Relaxed crystal structures

ZnInSbTe (R3m), relaxed in r2SCAN+rVV10:
{"group": "R3m", "cell": {"a": 4.479, "c": 21.825}, "sites": [["Zn", "3a", 0, 0, 0], ["Sb", "3a", 0, 0, 0.1196], ["In", "3a", 0, 0, 0.4978], ["Te", "3a", 0, 0, 0.6282]]}

ZnAlBiTe (R3m), relaxed in r2SCAN+rVV10:
{"group": "R3m", "cell": {"a": 4.4, "c": 21.475}, "sites": [["Zn", "3a", 0, 0, 0], ["Bi", "3a", 0, 0, 0.1248], ["Al", "3a", 0, 0, 0.5012], ["Te", "3a", 0, 0, 0.6254]]}

BiZn2AlTe2 (P3m1), relaxed in r2SCAN+rVV10:
{"group": "P3m1", "cell": {"a": 4.367, "c": 10.675}, "sites": [["Zn", "1a", 0, 0, 0], ["Bi", "1a", 0, 0, 0.2522], ["Al", "1b", "1/3", "2/3", 0.3401], ["Te", "1b", "1/3", "2/3", 0.5912], ["Zn", "1c", "2/3", "1/3", 0.6732], ["Te", "1c", "2/3", "1/3", 0.9176]]}

ZnAlBiTe (P3m1), relaxed in r2SCAN+rVV10:
{"group": "P3m1", "cell": {"a": 4.387, "c": 7.208}, "sites": [["Zn", "1a", 0, 0, 0], ["Bi", "1a", 0, 0, 0.3723], ["Al", "1b", "1/3", "2/3", 0.5031], ["Te", "1b", "1/3", "2/3", 0.8744]]}

MgAlBiTe (R3m), relaxed in r2SCAN+rVV10:
{"group": "R3m", "cell": {"a": 4.492, "c": 22.366}, "sites": [["Mg", "3a", 0, 0, 0], ["Bi", "3a", 0, 0, 0.1278], ["Al", "3a", 0, 0, 0.5013], ["Te", "3a", 0, 0, 0.6212]]}

BiMg2AlTe2 (P3m1), relaxed in r2SCAN+rVV10:
{"group": "P3m1", "cell": {"a": 4.507, "c": 11.199}, "sites": [["Mg", "1a", 0, 0, 0], ["Bi", "1a", 0, 0, 0.2564], ["Al", "1b", "1/3", "2/3", 0.3355], ["Te", "1b", "1/3", "2/3", 0.5763], ["Mg", "1c", "2/3", "1/3", 0.6638], ["Te", "1c", "2/3", "1/3", 0.9103]]}

BiMgCdAlTe2 (P3m1), relaxed in r2SCAN+rVV10:
{"group": "P3m1", "cell": {"a": 4.528, "c": 11.217}, "sites": [["Cd", "1a", 0, 0, 0], ["Bi", "1a", 0, 0, 0.255], ["Al", "1b", "1/3", "2/3", 0.3319], ["Te", "1b", "1/3", "2/3", 0.5717], ["Mg", "1c", "2/3", "1/3", 0.6588], ["Te", "1c", "2/3", "1/3", 0.9037]]}

MgAl2BiSbTe (P3m1), relaxed in r2SCAN+rVV10:
{"group": "P3m1", "cell": {"a": 4.436, "c": 11.037}, "sites": [["Mg", "1a", 0, 0, 0], ["Bi", "1a", 0, 0, 0.257], ["Al", "1b", "1/3", "2/3", 0.3421], ["Sb", "1b", "1/3", "2/3", 0.586], ["Al", "1c", "2/3", "1/3", 0.6602], ["Te", "1c", "2/3", "1/3", 0.9017]]}

BiMg2InTe2 (P3m1), relaxed in r2SCAN+rVV10:
{"group": "P3m1", "cell": {"a": 4.627, "c": 11.326}, "sites": [["Mg", "1a", 0, 0, 0], ["Bi", "1a", 0, 0, 0.2546], ["In", "1b", "1/3", "2/3", 0.3435], ["Te", "1b", "1/3", "2/3", 0.5985], ["Mg", "1c", "2/3", "1/3", 0.6753], ["Te", "1c", "2/3", "1/3", 0.9211]]}

Bi3Mg6InAl2Te6 (P31m), relaxed in r2SCAN+rVV10:
{"group": "P31m", "cell": {"a": 7.875, "c": 11.231}, "sites": [["Mg", "3c", 0.3356, 0, 0], ["Bi", "3c", 0.3514, 0, 0.2559], ["In", "1a", 0, 0, 0.3296], ["Al", "2b", "1/3", "2/3", 0.3415], ["Te", "1a", 0, 0, 0.5876], ["Te", "2b", "1/3", "2/3", 0.5814], ["Mg", "3c", 0.6674, 0, 0.6674], ["Te", "3c", 0.668, 0, 0.914]]}

BiMgCdAlTe2 (P63mc), relaxed in r2SCAN+rVV10:
{"group": "P6_3mc", "cell": {"a": 4.525, "c": 22.457}, "sites": [["Cd", "2b", "1/3", "2/3", 0], ["Bi", "2b", "1/3", "2/3", 0.1273], ["Al", "2b", "1/3", "2/3", 0.6657], ["Te", "2b", "1/3", "2/3", 0.7855], ["Mg", "2a", 0, 0, 0.3292], ["Te", "2a", 0, 0, 0.4517]]}

BiMgCdAlTe2 (R3m), relaxed in r2SCAN+rVV10:
{"group": "R3m", "cell": {"a": 4.423, "c": 32.915}, "sites": [["Cd", "3a", 0, 0, 0], ["Bi", "3a", 0, 0, 0.0857], ["Al", "3a", 0, 0, 0.7802], ["Te", "3a", 0, 0, 0.8602], ["Mg", "3a", 0, 0, 0.5642], ["Te", "3a", 0, 0, 0.2916]]}

BiMgCdAlTe2 (Imm2), relaxed in r2SCAN+rVV10:
{"group": "Imm2", "cell": {"a": 4.589, "b": 4.506, "c": 19.336}, "sites": [["Al", "2a", 0, 0, 0], ["Bi", "2b", 0, 0.5, 0.0766], ["Cd", "2a", 0, 0, 0.6621], ["Te", "2b", 0, 0.5, 0.7531], ["Mg", "2a", 0, 0, 0.3316], ["Te", "2b", 0, 0.5, 0.4191]]}
